Relaxed surfaces of BiAlO3 (I4/m)

Miller indices refer to the conventional cell with roughly a = 12.0 Å, c = 3.6 Å. A slab's termination, or an adsorbate's site, needn't be the most stable one. Unless it was free, the lattice is the bulk crystal's, which may come from another functional.

A (110) slab (8 Al, 8 Bi and 24 O atoms), relaxed in r2SCAN:
40
Lattice="3.621 0 0 1.8105 8.3734 0 0 0 30.7387" pbc="T T F"
Bi 1.81 2.8 7.324
O 1.81 4.676 7.868
O 3.621 2.335 8.425
O 1.81 6.84 9.381
Bi 3.621 8.075 9.551
Al 1.81 5.038 9.658
O 3.621 4.911 10.076
O 1.81 3.125 10.241
Al 3.621 2.869 10.322
O 3.621 1.028 10.691
O 3.621 7.37 11.527
O 1.81 5.202 11.926
Al 3.621 5.53 11.949
O 3.621 3.423 12.183
Bi 3.621 0.261 12.634
Al 1.81 3.365 12.568
O 1.81 1.558 12.949
O 3.621 6 13.775
O 1.81 3.768 14.379
Bi 1.81 5.742 15.062
Bi 3.621 2.631 15.676
O 3.621 4.605 16.36
O 1.81 2.373 16.964
O 3.621 6.816 17.79
Bi 1.81 8.113 18.105
Al 3.621 5.008 18.171
O 1.81 4.95 18.555
Al 1.81 2.844 18.79
O 3.621 3.172 18.812
O 1.81 1.003 19.212
O 1.81 7.346 20.047
Al 1.81 5.504 20.417
O 3.621 5.248 20.497
O 1.81 3.462 20.663
Al 3.621 3.335 21.081
Bi 1.81 0.298 21.188
O 3.621 1.534 21.358
O 1.81 6.038 22.314
O 3.621 3.698 22.871
Bi 3.621 5.573 23.414

A (301) slab (16 Al, 16 Bi and 48 O atoms), relaxed in r2SCAN with the first 28 atoms held:
80
Lattice="9.9807 0 0 2.9558 9.533 0 0 0 26.7921" pbc="T T F"
O 8.355 5.84 11.608
O 9.974 8.065 11.557
O 7.067 3.637 11.915
O 5.821 1.141 12.093
O 7.116 8.392 12.082
O 5.87 5.896 12.26
O 2.963 1.468 12.617
O 4.582 3.693 12.567
O 1.828 3.789 13.042
O 3.265 6.335 13.032
Al 7.594 5.161 13.133
Bi 9.784 2.385 13.24
Al 6.193 2.642 13.185
Bi 8.746 8.564 13.379
Bi 5.175 9.05 13.464
Bi 11.162 5.696 13.603
Al 3.372 2.92 13.709
Al 4.773 5.439 13.658
O 7.701 1.746 13.811
O 9.138 4.292 13.801
O 8.003 6.613 14.225
O 6.384 4.388 14.276
O 5.096 2.185 14.583
O 5.145 6.94 14.75
O 6.806 9.222 14.761
O 3.899 4.444 14.928
O 2.611 2.241 15.235
O 0.992 0.016 15.285
O 6.685 4.241 7.327
O 8.54 6.481 7.327
O 5.647 6.684 7.629
O 7.238 9.108 7.767
O 1.534 4.949 7.939
Bi 3.74 5.412 7.999
Al 10.048 5.897 8.037
Bi 6.123 2.436 8.105
Al 7.083 5.745 8.128
Bi 5.251 8.611 8.239
Al 8.608 8.211 8.439
O 3.168 7.296 8.553
O 10.24 7.428 8.916
O 6.11 0.237 9.401
O 9.365 4.892 9.395
O 7.699 2.502 9.486
O 7.862 7.258 9.691
O 4.896 2.901 9.89
O 6.603 5.111 9.857
Bi 1.309 3.941 10.177
O 3.834 5.253 10.234
O 5.297 7.87 10.307
Al 8.102 4.046 10.477
Al 9.536 6.684 10.515
Bi 7.585 0.582 10.777
Bi 4.107 0.956 10.791
Bi 3.117 7.18 10.829
Al 5.321 4.353 11.009
O 11.157 5.83 11.02
Al 6.741 6.878 11.002
O 9.563 3.135 11.231
O 11.236 4.918 15.61
O 9.857 2.273 15.826
Al 5.657 3.689 15.811
Bi 7.652 0.913 15.889
Al 4.248 1.176 15.895
Bi 9.154 4.188 16.134
Bi 3.443 7.388 16.11
Bi 6.755 7.207 16.234
Al 1.491 1.482 16.334
Al 2.705 4.027 16.274
O 5.751 0.297 16.388
O 7.255 2.875 16.371
O 4.429 2.905 16.897
O 6.06 5.114 16.929
O 3.025 0.798 17.301
O 3.197 5.421 17.385
O 4.943 7.631 17.431
O 1.789 2.967 17.518
Al 3.329 2.339 18.192
Bi 4.764 5.134 18.718
O 4.018 3.291 19.461

A (141) slab (20 Al, 20 Bi and 60 O atoms), relaxed in r2SCAN with the first 38 atoms held:
100
Lattice="9.9807 0 0 4.9263 11.3045 0 0 0 26.5793" pbc="T T F"
O 11.642 5.371 11.203
O 6.131 0.934 11.314
O 5.769 7.538 11.467
Bi 3.745 6.127 11.607
Al 10.134 6.39 11.6
O 9.811 9.77 11.73
O 8.988 0.74 11.901
O 8.523 7.557 11.952
Bi 6.161 3.288 12.066
Bi 9.732 2.835 12.263
O 6.904 5.383 12.428
O 12.296 9.87 12.377
O 11.008 7.657 12.599
Al 10.684 11.037 12.73
Bi 7.093 11.3 12.723
O 5.069 9.889 12.862
O 9.762 5.189 13.015
O 4.25 0.751 13.126
Al 9.284 8.577 13.274
Al 13.505 10.891 13.305
O 3.632 7.412 13.453
O 8.101 2.975 13.564
O 7.74 9.579 13.718
Al 12.105 8.431 13.85
Bi 5.715 8.168 13.857
O 6.855 0.507 13.98
O 10.959 2.78 14.151
O 10.493 9.598 14.202
Bi 8.131 5.329 14.316
Bi 11.702 4.876 14.513
O 9.34 0.606 14.627
O 8.874 7.424 14.678
O 12.978 9.698 14.849
Al 7.729 1.774 14.98
Bi 4.137 2.037 14.973
O 2.113 0.625 15.112
O 11.732 7.23 15.265
O 6.22 2.792 15.376
O 10.335 8.114 7.371
O 5.826 5.044 7.492
Bi 10.776 10.096 7.729
O 8.422 5.892 8.062
Al 6.71 6.446 8.228
O 11.274 5.813 8.329
Bi 3.172 7.244 8.313
O 5.35 7.657 8.264
Al 9.848 6.882 8.495
O 5.961 1.152 8.617
O 9.662 3.418 9.011
Al 5.214 4.534 9.007
O 9.181 10.222 9.051
O 3.747 5.48 9.289
Bi 11.6 4.088 9.389
Al 8.315 4.496 9.407
O 11.982 9.956 9.545
O 7.508 7.873 9.579
O 6.591 5.392 9.811
Bi 7.842 0.859 9.922
Bi 4.407 1.025 9.934
O 10.254 7.794 10.083
Bi 5.656 9.084 10.069
O 4.846 3.285 10.194
Al 8.754 8.988 10.433
O 13.032 7.787 10.465
O 7.69 3.095 10.609
O 8.963 5.584 10.573
O 7.367 10.137 10.883
Al 11.544 8.866 11.011
Al 7.338 6.539 11.078
Al 10.524 1.625 15.501
Al 11.245 10.603 15.568
O 5.442 9.331 15.696
O 8.899 2.58 16.006
O 10.173 5.068 15.97
O 4.83 0.377 16.114
Al 14.035 10.48 16.146
O 3.036 4.878 16.386
O 7.609 0.369 16.497
Bi 7.153 10.384 16.51
Bi 3.475 7.139 16.646
Bi 10.021 7.305 16.657
O 1.291 2.772 16.768
O 0.374 0.291 17
O 10.807 9.512 17.035
Al 9.548 3.668 17.172
Bi 6.262 4.076 17.19
O 4.135 2.684 17.29
O 13.608 9.246 17.528
Al 2.668 3.63 17.572
O 8.201 4.746 17.568
O 11.902 7.012 17.962
Al 8.014 1.281 18.084
O 2.533 0.506 18.315
Bi 4.71 0.919 18.266
O 6.589 2.35 18.251
Al 1.172 1.718 18.351
O 9.441 2.272 18.518
Bi 12.013 9.372 18.85
O 2.056 3.12 19.088
O 7.528 0.049 19.208

A (310) slab (12 Al, 12 Bi and 36 O atoms), relaxed in r2SCAN with the first 24 atoms held:
60
Lattice="3.621 0 0 1.8105 18.7234 0 0 0 25.3797" pbc="T T F"
Al 1.81 4.038 10.66
O 3.621 4.337 10.66
O 3.621 6.897 10.975
Al 1.81 7.196 10.975
Bi 3.621 0.974 11.416
O 3.621 15.788 11.536
Bi 3.621 13.705 11.716
O 3.621 18.398 11.743
O 1.81 2.591 11.881
O 1.81 5.459 12.098
Al 3.621 5.46 12.396
O 1.81 8.436 12.364
O 1.81 14.032 13.015
Al 3.621 17.008 12.984
O 1.81 17.009 13.282
O 3.621 1.154 13.499
O 3.621 4.07 13.636
Bi 3.621 8.763 13.664
O 3.621 6.68 13.844
Bi 1.81 2.771 13.964
Al 1.81 15.272 14.405
O 3.621 15.571 14.405
O 3.621 18.131 14.72
Al 1.81 18.43 14.719
O 1.81 14.465 7.249
Bi 1.81 8.395 7.569
Al 3.621 14.677 7.589
O 3.621 4.529 7.766
Bi 3.621 2.618 8.035
O 3.621 7.147 8.009
O 3.621 9.913 7.993
O 3.621 13.094 8.378
O 3.621 16.127 8.6
Al 1.81 13.005 8.749
Al 3.621 5.777 9.149
O 1.81 2.678 9.282
O 1.81 5.698 9.559
O 1.81 8.587 9.705
O 1.81 11.554 9.755
Bi 3.621 10.16 10.02
Bi 1.81 16.348 9.984
O 1.81 14.262 10.102
O 1.81 8.206 15.278
Bi 1.81 6.12 15.395
Bi 3.621 12.308 15.36
O 1.81 10.914 15.625
O 1.81 13.881 15.674
O 1.81 16.77 15.821
O 3.621 1.067 16.098
Al 3.621 16.691 16.231
Al 1.81 9.463 16.631
O 3.621 6.341 16.78
O 3.621 9.374 17.002
Bi 1.81 1.126 17.345
O 3.621 12.556 17.387
O 3.621 15.321 17.371
O 3.621 17.939 17.614
Al 3.621 7.791 17.791
Bi 1.81 14.073 17.811
O 1.81 8.003 18.131

A (130) slab (12 Al, 12 Bi and 36 O atoms), relaxed in r2SCAN with the first 22 atoms held:
60
Lattice="3.621 0 0 1.8105 18.7234 0 0 0 25.5155" pbc="T T F"
O 3.621 8.283 10.796
O 1.81 10.44 10.975
Al 1.81 12.285 11.401
O 3.621 12.464 11.639
O 1.81 3.834 11.679
Al 3.621 14.464 11.936
O 1.81 14.225 12.116
O 3.621 6.071 12.196
Bi 3.621 2.262 12.278
O 3.621 16.29 12.304
Bi 1.81 8.882 12.368
Bi 1.81 17.331 13.147
Bi 1.81 5.228 13.238
O 3.621 9.923 13.212
O 1.81 1.418 13.319
O 1.81 11.988 13.4
Al 3.621 11.749 13.579
O 3.621 3.655 13.836
O 3.621 13.748 13.876
Al 1.81 13.928 14.115
O 1.81 15.773 14.541
O 3.621 17.929 14.719
O 3.621 3.215 7.12
O 1.81 5.308 7.591
Al 3.621 4.86 7.736
O 1.81 15.232 8.006
Bi 3.621 1.577 8.314
O 3.621 6.768 8.404
Al 1.81 7.013 8.385
O 1.81 8.784 8.501
Bi 3.621 13.739 8.515
O 3.621 17.973 8.769
O 1.81 2.453 9.383
Bi 3.621 9.928 9.394
Bi 1.81 16.711 9.458
O 3.621 4.502 9.61
O 1.81 12.635 9.552
Al 1.81 4.214 9.913
O 1.81 6.201 10.14
O 3.621 14.99 10.145
Al 3.621 6.504 10.424
Al 1.81 0.986 15.092
O 3.621 1.289 15.376
O 3.621 11.223 15.37
Al 3.621 3.275 15.603
O 1.81 2.987 15.905
O 1.81 13.578 15.963
O 3.621 5.037 16.132
Bi 1.81 9.502 16.057
Bi 3.621 16.285 16.121
O 3.621 8.24 16.746
Bi 3.621 12.474 17
O 1.81 17.429 17.014
Al 3.621 0.477 17.13
O 1.81 0.721 17.112
Bi 1.81 5.913 17.201
O 1.81 10.981 17.51
Al 1.81 2.629 17.779
O 3.621 2.181 17.924
O 1.81 4.274 18.396
